Relaxed structures: Pm-3n Nb3Pt(110) on P21/m ZrS3(001)

1 cell of Nb3Pt(110) on 2 of ZrS3(001), with [001] along [100]; the film is strained by −0.3% and −0.3% in the plane and +0.5% along its normal. The learned potential PET-MAD placed the film on the substrate, for up to three pairs of terminations. DFT then relaxed up to 6 Å on each side of the interface, with the rest of the substrate held and the rest of the film rigid, and the same atoms of each slab alone.

The interface (24 Nb, 8 Pt, 36 S and 12 Zr atoms), relaxed in r2SCAN+rVV10:
80
Lattice="0 5.1429 0 -7.2734 0 0 0 0 53.76" pbc="T T F"
S -6.37 1.978 7.375
S -2.734 1.978 7.375
S -6.364 5.057 7.368
S -2.727 5.057 7.368
Zr -4.548 0.947 8.943
Zr -0.911 0.947 8.943
S -4.546 3.519 9.856
S -0.909 3.519 9.856
S -6.365 0.942 10.808
S -2.728 0.942 10.808
Zr -6.364 3.515 11.719
Zr -2.728 3.515 11.719
S -4.546 2.474 13.279
S -0.909 2.474 13.279
S -4.546 4.537 13.299
S -0.909 4.537 13.299
S -6.364 1.086 16.319
S -2.728 1.086 16.319
S -6.364 3.149 16.338
S -2.728 3.149 16.338
Zr -4.546 2.108 17.898
Zr -0.909 2.108 17.898
S -4.546 4.681 18.795
S -0.909 4.681 18.795
S -6.364 2.108 19.768
S -2.728 2.108 19.768
Zr -6.364 4.681 20.665
Zr -2.728 4.681 20.665
S -4.546 0.56 22.245
S -0.909 0.56 22.245
S -4.546 3.64 22.225
S -0.909 3.64 22.225
S -6.364 2.251 25.265
S -2.728 2.251 25.265
S -6.364 4.315 25.285
S -2.728 4.315 25.285
Zr -4.546 3.274 26.845
Zr -0.909 3.274 26.845
S -4.585 0.692 27.706
S -0.882 0.689 27.672
S -6.358 3.182 28.729
S -2.732 3.31 28.791
Zr -2.686 0.755 29.493
Zr -6.426 0.482 29.639
S -4.529 1.278 31.128
S -0.992 1.339 31.12
S -6.684 4.043 31.725
Nb -6.335 1.939 32.772
S -2.441 3.457 32.763
Nb -4.611 4.567 32.873
Pt -3.798 1.927 34.081
Pt -7.257 4.652 34.067
Nb -1.055 2.058 34.64
Nb -2.862 4.623 34.88
Nb -5.526 3.318 35.722
Nb -5.555 0.758 35.75
Nb -2.742 2.065 36.646
Nb -0.993 4.61 36.628
Pt -0.097 2.028 37.517
Pt -3.705 4.632 37.587
Nb -4.621 2.045 38.464
Nb -6.438 4.614 38.463
Nb -1.906 0.765 39.379
Nb -1.898 3.337 39.38
Nb -6.444 2.046 40.293
Nb -4.62 4.614 40.297
Pt -3.718 2.042 41.214
Pt -0.077 4.617 41.204
Nb -0.979 2.044 42.145
Nb -2.811 4.614 42.148
Nb -5.541 0.762 43.01
Nb -5.534 3.333 43.012
Nb -2.836 2.04 43.937
Nb -0.953 4.613 43.941
Pt -7.264 2.046 44.912
Pt -3.804 4.614 44.903
Nb -4.65 2.045 45.708
Nb -6.416 4.622 45.716
Nb -1.902 0.767 46.426
Nb -1.899 3.343 46.425

The strained slab of Pm-3n Nb3Pt(110) alone (24 Nb and 8 Pt atoms), relaxed in r2SCAN+rVV10:
32
Lattice="0 5.1429 0 -7.2734 0 0 0 0 26.88" pbc="T T F"
Nb -6.401 2.022 6.799
Nb -4.686 4.577 6.801
Pt -3.794 2.011 7.647
Pt -0.02 4.592 7.646
Nb -1.036 2.027 8.395
Nb -2.776 4.596 8.395
Nb -5.549 0.749 9.405
Nb -5.54 3.32 9.405
Nb -2.766 2.028 10.288
Nb -1.046 4.597 10.289
Pt -0.079 2.026 11.181
Pt -3.735 4.601 11.177
Nb -4.632 2.023 12.111
Nb -6.449 4.592 12.11
Nb -1.917 0.743 13.026
Nb -1.909 3.315 13.027
Nb -6.455 2.024 13.94
Nb -4.63 4.592 13.944
Pt -3.729 2.021 14.861
Pt -0.088 4.595 14.851
Nb -0.989 2.023 15.792
Nb -2.821 4.592 15.795
Nb -5.551 0.741 16.657
Nb -5.545 3.312 16.659
Nb -2.847 2.018 17.584
Nb -0.963 4.591 17.588
Pt -3.815 4.593 18.55
Pt -0.002 2.024 18.559
Nb -4.661 2.023 19.355
Nb -6.426 4.6 19.363
Nb -1.913 0.745 20.073
Nb -1.91 3.321 20.072

The interface (24 Nb, 8 Pt, 36 S and 12 Zr atoms), relaxed in r2SCAN+rVV10:
80
Lattice="0 5.1429 0 -7.2734 0 0 0 0 51.84" pbc="T T F"
S -6.37 1.978 6.63
S -2.734 1.978 6.63
S -6.364 5.057 6.623
S -2.727 5.057 6.623
Zr -4.548 0.947 8.198
Zr -0.911 0.947 8.198
S -4.546 3.519 9.111
S -0.909 3.519 9.111
S -6.365 0.942 10.062
S -2.728 0.942 10.062
Zr -6.364 3.515 10.974
Zr -2.728 3.515 10.974
S -4.546 2.474 12.534
S -0.909 2.474 12.534
S -4.546 4.537 12.554
S -0.909 4.537 12.554
S -6.364 1.086 15.574
S -2.728 1.086 15.574
S -6.364 3.149 15.593
S -2.728 3.149 15.593
Zr -4.546 2.108 17.153
Zr -0.909 2.108 17.153
S -4.546 4.681 18.05
S -0.909 4.681 18.05
S -6.364 2.108 19.023
S -2.728 2.108 19.023
Zr -6.364 4.681 19.92
Zr -2.728 4.681 19.92
S -4.546 0.56 21.5
S -0.909 0.56 21.5
S -4.546 3.64 21.48
S -0.909 3.64 21.48
S -6.364 2.251 24.52
S -2.728 2.251 24.52
S -6.364 4.315 24.54
S -2.728 4.315 24.54
Zr -4.546 3.274 26.1
Zr -0.909 3.274 26.1
S -4.565 0.703 27.022
S -0.9 0.703 27.037
S -2.725 3.273 27.936
S -6.361 3.273 27.988
Zr -2.745 0.702 28.852
Zr -6.361 0.702 28.959
S -4.431 2.014 30.381
S -4.43 4.531 30.38
S -1.038 1.996 30.454
S -1.038 4.549 30.454
Nb -6.325 1.956 31.963
Nb -6.324 4.588 31.961
Nb -3.557 0.701 32.429
Nb -1.736 3.272 32.599
Pt -4.39 3.272 33.686
Pt -0.92 0.701 33.752
Nb -5.341 0.699 34.471
Nb -7.226 3.274 34.519
Nb -2.681 1.985 35.435
Nb -2.68 4.558 35.438
Nb -5.413 3.271 36.35
Nb -7.18 0.701 36.353
Pt -4.491 0.699 37.279
Pt -0.85 3.273 37.269
Nb -1.757 0.701 38.193
Nb -3.574 3.27 38.193
Nb -6.308 1.994 39.109
Nb -6.315 4.565 39.109
Nb -3.58 0.703 40.023
Nb -1.755 3.271 40.026
Pt -0.837 0.702 40.924
Pt -4.501 3.275 40.915
Nb -5.454 0.7 41.872
Nb -7.151 3.272 41.871
Nb -2.675 1.99 42.694
Nb -2.672 4.562 42.694
Nb -7.257 0.699 43.714
Nb -5.358 3.268 43.722
Pt -4.468 0.698 44.467
Pt -0.87 3.27 44.465
Nb -1.862 0.701 45.328
Nb -3.468 3.276 45.327

The strained slab of Pm-3n Nb3Pt(110) alone (24 Nb and 8 Pt atoms), relaxed in r2SCAN+rVV10:
32
Lattice="0 5.1429 0 -7.2734 0 0 0 0 26.88" pbc="T T F"
Nb -6.302 1.98 6.817
Nb -6.298 4.556 6.818
Nb -3.559 0.697 7.498
Nb -1.767 3.268 7.501
Pt -0.94 0.696 8.242
Pt -4.387 3.267 8.239
Nb -5.358 0.695 9.272
Nb -7.237 3.267 9.271
Nb -2.664 1.979 10.198
Nb -2.665 4.551 10.198
Nb -7.216 0.695 11.061
Nb -5.38 3.265 11.062
Pt -4.484 0.692 12.024
Pt -0.843 3.267 12.014
Nb -1.75 0.694 12.939
Nb -3.568 3.264 12.938
Nb -6.301 1.987 13.855
Nb -6.309 4.558 13.854
Nb -3.573 0.696 14.768
Nb -1.749 3.264 14.772
Pt -0.83 0.695 15.669
Pt -4.495 3.268 15.661
Nb -5.447 0.693 16.617
Nb -7.145 3.265 16.617
Nb -2.668 1.983 17.44
Nb -2.666 4.555 17.44
Nb -7.25 0.692 18.459
Nb -5.351 3.261 18.467
Pt -4.462 0.691 19.212
Pt -0.863 3.264 19.21
Nb -1.855 0.694 20.074
Nb -3.462 3.269 20.073

The interface (24 Nb, 8 Pt, 36 S and 12 Zr atoms), relaxed in r2SCAN+rVV10:
80
Lattice="0 5.1429 0 -7.2734 0 0 0 0 51.84" pbc="T T F"
S -6.37 1.978 6.668
S -2.734 1.978 6.668
S -6.364 5.057 6.661
S -2.727 5.057 6.661
Zr -4.548 0.947 8.237
Zr -0.911 0.947 8.237
S -4.546 3.519 9.149
S -0.909 3.519 9.149
S -6.365 0.942 10.101
S -2.728 0.942 10.101
Zr -6.364 3.515 11.012
Zr -2.728 3.515 11.012
S -4.546 2.474 12.572
S -0.909 2.474 12.572
S -4.546 4.537 12.592
S -0.909 4.537 12.592
S -6.364 1.086 15.612
S -2.728 1.086 15.612
S -6.364 3.149 15.632
S -2.728 3.149 15.632
Zr -4.546 2.108 17.192
Zr -0.909 2.108 17.192
S -4.546 4.681 18.089
S -0.909 4.681 18.089
S -6.364 2.108 19.062
S -2.728 2.108 19.062
Zr -6.364 4.681 19.959
Zr -2.728 4.681 19.959
S -4.546 0.56 21.538
S -0.909 0.56 21.538
S -4.546 3.64 21.518
S -0.909 3.64 21.518
S -6.364 2.251 24.558
S -2.728 2.251 24.558
S -6.364 4.315 24.578
S -2.728 4.315 24.578
Zr -4.546 3.274 26.138
Zr -0.909 3.274 26.138
S -1.056 0.695 27.036
S -4.436 0.734 27.078
S -6.333 3.304 27.952
S -2.781 3.294 28.074
Zr -6.403 0.771 28.684
Zr -2.711 0.766 29.181
S -0.659 2.069 30.245
S -0.78 4.528 30.275
S -4.907 5.043 30.441
S -3.495 2.438 31.415
Pt -5.953 1.661 31.925
Pt -2.256 4.445 32.128
Nb -1.42 1.781 32.617
Nb -6.634 4.276 32.799
Nb -4.157 0.497 33.736
Nb -4.133 3.084 33.715
Nb -6.876 1.773 34.568
Nb -1.286 4.354 34.615
Pt -2.268 1.798 35.478
Pt -5.923 4.344 35.57
Nb -5.014 1.764 36.401
Nb -3.172 4.378 36.403
Nb -0.47 0.503 37.347
Nb -0.477 3.074 37.347
Nb -3.191 1.78 38.265
Nb -5.015 4.355 38.261
Pt -5.922 1.782 39.172
Pt -2.29 4.351 39.182
Nb -1.373 1.779 40.096
Nb -6.829 4.353 40.096
Nb -4.108 0.498 41.004
Nb -4.107 3.068 41.003
Nb -6.822 1.784 41.962
Nb -1.389 4.354 41.957
Pt -2.336 1.78 42.727
Pt -5.874 4.356 42.732
Nb -4.998 1.788 43.883
Nb -3.2 4.353 43.886
Nb -0.468 0.501 44.539
Nb -0.471 3.072 44.542
Nb -3.042 1.786 45.415
Nb -5.161 4.366 45.407

The strained slab of Pm-3n Nb3Pt(110) alone (24 Nb and 8 Pt atoms), relaxed in r2SCAN+rVV10:
32
Lattice="0 5.1429 0 -7.2734 0 0 0 0 26.88" pbc="T T F"
Pt -6.231 1.845 6.813
Pt -2.306 4.419 6.814
Nb -1.669 1.847 7.327
Nb -6.866 4.418 7.327
Nb -4.268 0.564 8.369
Nb -4.269 3.135 8.369
Nb -7.113 1.85 9.249
Nb -1.422 4.422 9.248
Pt -2.467 1.851 10.158
Pt -6.069 4.421 10.161
Nb -5.193 1.852 11.049
Nb -3.342 4.423 11.048
Nb -0.631 0.571 11.99
Nb -0.639 3.141 11.989
Nb -3.352 1.847 12.907
Nb -5.177 4.423 12.903
Pt -6.083 1.85 13.814
Pt -2.451 4.419 13.824
Nb -1.534 1.847 14.738
Nb -6.99 4.421 14.739
Nb -4.269 0.566 15.646
Nb -4.269 3.136 15.645
Nb -6.983 1.851 16.604
Nb -1.55 4.422 16.599
Pt -2.497 1.848 17.369
Pt -6.035 4.423 17.374
Nb -5.159 1.855 18.526
Nb -3.361 4.42 18.528
Nb -0.629 0.569 19.181
Nb -0.632 3.14 19.184
Nb -5.322 4.434 20.049
Nb -3.203 1.854 20.057
